Relaxed structures: P63/mmc Ru(0001) on R-3m Ba3As2O8(0001)

13 cells of Ru(0001) on 3 of Ba3As2O8(0001), with [2-750] along [10-10]; the film is strained by +2.4% and +2.4% in the plane and −1.0% along its normal. The learned potential PET-MAD placed the film on the substrate, for up to three pairs of terminations. DFT then relaxed up to 6 Å on each side of the interface, with the rest of the substrate held and the rest of the film rigid, and the same atoms of each slab alone.

The interface (As18Ba27O72Ru78), relaxed in r2SCAN+rVV10:
195
Lattice="0 9.9625 0 -8.6278 -4.9813 0 0 0 46.08" pbc="T T F"
Ba -5.747 -0.002 6.61
Ba -8.623 4.979 6.61
Ba -2.872 4.979 6.61
O -7.117 -2.513 7.048
O -2.89 0.076 7.038
O -7.248 2.444 7.045
O -1.496 2.444 7.045
O -4.241 2.469 7.048
O -5.766 5.057 7.038
O -0.015 5.057 7.038
O -4.372 7.425 7.045
O -1.365 7.45 7.048
As -2.875 1.66 7.638
As -5.751 6.641 7.638
As 0.001 6.641 7.638
Ba -8.626 -1.656 9.125
Ba -2.874 -1.656 9.125
O -5.752 -0.003 9.066
Ba -5.75 3.325 9.125
O -2.876 4.978 9.066
O 0 9.959 9.066
O -2.876 1.651 9.334
O -5.752 6.632 9.334
O 0 6.632 9.334
As -5.752 0 10.759
As 0 0 10.759
As -2.876 4.981 10.759
O -7.14 -0.802 11.315
O -4.364 -0.801 11.315
O -1.388 -0.801 11.315
O -5.752 1.603 11.315
O 0 1.603 11.315
O -7.24 4.18 11.315
O -4.264 4.18 11.315
O -1.488 4.18 11.315
O -2.876 6.584 11.315
Ba -5.752 -3.321 11.883
Ba -2.876 1.66 11.883
Ba 0 6.642 11.883
Ba -2.876 -1.66 13.53
Ba -5.752 3.321 13.53
Ba 0 3.321 13.53
O -7.24 -4.18 14.098
O -5.752 -1.603 14.098
O -7.14 0.801 14.098
O -4.364 0.802 14.098
O -1.388 0.801 14.098
O -2.876 3.378 14.098
O -4.264 5.783 14.098
O -1.488 5.783 14.098
O 0 8.36 14.098
As -5.752 0 14.678
As 0 0 14.678
As -2.876 4.981 14.678
O -2.876 -1.66 16.109
O -5.752 3.321 16.109
O 0 3.321 16.109
Ba -5.752 -3.321 16.241
Ba -2.876 1.66 16.241
Ba 0 6.642 16.241
O -5.752 0 16.372
O 0 0 16.372
O -2.876 4.981 16.372
As -2.876 -1.66 17.803
As -5.752 3.321 17.803
As 0 3.321 17.803
O -7.24 -2.462 18.383
O -4.264 -2.462 18.383
O -2.876 -0.057 18.383
O -7.14 2.519 18.383
O -4.364 2.519 18.383
O -1.388 2.519 18.383
O -5.752 4.924 18.383
O 0 4.924 18.383
O -1.488 7.501 18.383
Ba -5.752 0 18.951
Ba 0 0 18.951
Ba -2.876 4.981 18.951
Ba -5.752 -3.321 20.598
Ba -2.876 1.66 20.598
Ba 0 6.642 20.598
O -8.586 -3.259 21.142
O -4.382 4.158 21.145
O -2.915 6.706 21.149
O -7.222 -0.894 21.153
O -4.282 -0.892 21.151
O -7.116 4.155 21.15
O -5.746 1.723 21.32
O -1.385 4.124 21.305
O -1.488 9.102 21.298
As -8.608 -1.674 21.766
As -2.895 -1.668 21.766
As -5.747 3.351 21.77
O -2.819 1.646 23.031
O -0.012 6.647 23.056
Ba -8.384 -4.832 23.423
O -8.395 -1.806 23.438
O -3.104 -1.789 23.439
Ba -5.759 -0.336 23.447
O -5.738 3.618 23.439
Ba -3.125 5.147 23.429
O -5.748 -3.281 24.584
As -8.625 1.665 24.735
As -2.862 1.659 24.704
O -7.323 0.74 25.302
O -4.205 0.797 25.267
O -1.452 0.943 25.309
O -8.469 3.254 25.307
O -2.959 3.251 25.272
O -1.446 5.984 25.315
Ba -2.558 -1.447 26.047
Ba -5.712 2.953 26.025
Ba -0.345 3.49 26.042
As -5.744 -3.299 26.271
O -7.321 -3.57 26.874
O -5.187 -1.798 26.874
O -4.718 5.43 26.859
Ru -5.267 -1.728 29.044
Ru -4.61 5.481 29.042
Ru -7.331 -3.673 29.051
Ru -3.292 0.219 29.139
Ru -5.972 0.94 29.141
Ru -8.612 1.688 29.128
Ru -1.366 2.048 29.143
Ru -3.917 2.8 29.141
Ru -1.961 4.757 29.141
Ru -0.666 9.345 29.144
Ru -7.96 -0.924 29.157
Ru -6.675 3.556 29.155
Ru -2.573 7.407 29.161
Ru -5.738 -3.292 31.072
Ru -8.391 -2.529 31.128
Ru -3.758 -1.378 31.126
Ru -6.39 -0.622 31.136
Ru -7.062 2.068 31.146
Ru -5.078 3.996 31.122
Ru -7.731 4.762 31.135
Ru -0.433 5.129 31.147
Ru -3.099 5.894 31.139
Ru -1.095 7.823 31.15
Ru -1.761 0.531 31.159
Ru -4.414 1.308 31.154
Ru -2.418 3.22 31.157
Ru -7.267 -3.663 33.216
Ru -5.296 -1.766 33.217
Ru -7.94 -0.992 33.235
Ru -3.305 0.157 33.242
Ru -5.958 0.925 33.242
Ru -8.611 1.699 33.247
Ru -1.299 2.085 33.24
Ru -3.974 2.851 33.239
Ru -6.615 3.622 33.234
Ru -1.978 4.77 33.243
Ru -4.641 5.543 33.217
Ru -2.645 7.445 33.233
Ru -0.634 9.365 33.242
Ru -5.74 -3.296 35.348
Ru -8.395 -2.529 35.348
Ru -3.749 -1.38 35.348
Ru -6.404 -0.614 35.348
Ru -1.758 0.536 35.348
Ru -4.413 1.302 35.348
Ru -7.068 2.069 35.348
Ru -2.422 3.218 35.348
Ru -5.077 3.984 35.348
Ru -7.731 4.751 35.348
Ru -0.431 5.134 35.348
Ru -3.086 5.9 35.348
Ru -1.095 7.816 35.348
Ru -7.287 -3.679 37.477
Ru -5.296 -1.763 37.477
Ru -7.951 -0.997 37.477
Ru -3.305 0.152 37.477
Ru -5.96 0.919 37.477
Ru -8.615 1.685 37.477
Ru -1.314 2.068 37.477
Ru -3.969 2.835 37.477
Ru -6.624 3.601 37.477
Ru -1.978 4.751 37.477
Ru -4.632 5.517 37.477
Ru -2.642 7.433 37.477
Ru -0.65 9.349 37.477
Ru -5.74 -3.297 39.503
Ru -8.394 -2.53 39.503
Ru -3.749 -1.381 39.503
Ru -6.403 -0.614 39.503
Ru -1.758 0.535 39.503
Ru -4.412 1.301 39.503
Ru -7.067 2.068 39.503
Ru -2.421 3.217 39.503
Ru -5.076 3.983 39.503
Ru -7.731 4.75 39.503
Ru -0.43 5.133 39.503
Ru -3.085 5.899 39.503
Ru -1.094 7.815 39.503

The strained slab of P63/mmc Ru(0001) alone (Ru78), relaxed in r2SCAN+rVV10:
78
Lattice="0 9.9625 0 -8.6278 -4.9813 0 0 0 24" pbc="T T F"
Ru -7.278 -3.666 6.826
Ru -5.287 -1.75 6.826
Ru -7.942 -0.984 6.826
Ru -3.296 0.166 6.826
Ru -5.951 0.932 6.826
Ru -8.606 1.698 6.826
Ru -1.305 2.081 6.826
Ru -3.96 2.848 6.826
Ru -6.614 3.614 6.826
Ru -1.969 4.764 6.826
Ru -4.623 5.53 6.826
Ru -2.632 7.446 6.826
Ru -0.641 9.362 6.826
Ru -5.732 -3.283 8.832
Ru -8.387 -2.517 8.832
Ru -3.741 -1.367 8.832
Ru -6.396 -0.601 8.832
Ru -1.75 0.548 8.832
Ru -4.405 1.315 8.832
Ru -7.06 2.081 8.832
Ru -2.414 3.231 8.832
Ru -5.069 3.997 8.832
Ru -7.723 4.763 8.832
Ru -0.423 5.146 8.832
Ru -3.078 5.913 8.832
Ru -1.087 7.829 8.832
Ru -7.273 -3.654 10.934
Ru -5.282 -1.738 10.934
Ru -7.936 -0.972 10.934
Ru -3.291 0.178 10.934
Ru -5.945 0.944 10.934
Ru -8.6 1.711 10.934
Ru -1.3 2.094 10.934
Ru -3.954 2.86 10.934
Ru -6.609 3.627 10.934
Ru -1.963 4.776 10.934
Ru -4.618 5.542 10.934
Ru -2.627 7.458 10.934
Ru -0.636 9.374 10.934
Ru -5.732 -3.284 13.044
Ru -8.386 -2.518 13.044
Ru -3.741 -1.368 13.044
Ru -6.395 -0.602 13.044
Ru -1.749 0.548 13.044
Ru -4.404 1.314 13.044
Ru -7.059 2.081 13.044
Ru -2.413 3.23 13.044
Ru -5.068 3.996 13.044
Ru -7.723 4.763 13.044
Ru -0.422 5.146 13.044
Ru -3.077 5.912 13.044
Ru -1.086 7.828 13.044
Ru -7.279 -3.667 15.172
Ru -5.287 -1.751 15.172
Ru -7.942 -0.985 15.172
Ru -3.296 0.164 15.172
Ru -5.951 0.931 15.172
Ru -8.606 1.697 15.172
Ru -1.306 2.08 15.172
Ru -3.96 2.847 15.172
Ru -6.615 3.613 15.172
Ru -1.969 4.763 15.172
Ru -4.624 5.529 15.172
Ru -2.633 7.445 15.172
Ru -0.642 9.361 15.172
Ru -5.731 -3.285 17.199
Ru -8.386 -2.518 17.199
Ru -3.74 -1.369 17.199
Ru -6.395 -0.603 17.199
Ru -1.749 0.547 17.199
Ru -4.404 1.313 17.199
Ru -7.058 2.08 17.199
Ru -2.413 3.229 17.199
Ru -5.067 3.995 17.199
Ru -7.722 4.762 17.199
Ru -0.422 5.145 17.199
Ru -3.076 5.911 17.199
Ru -1.085 7.827 17.199
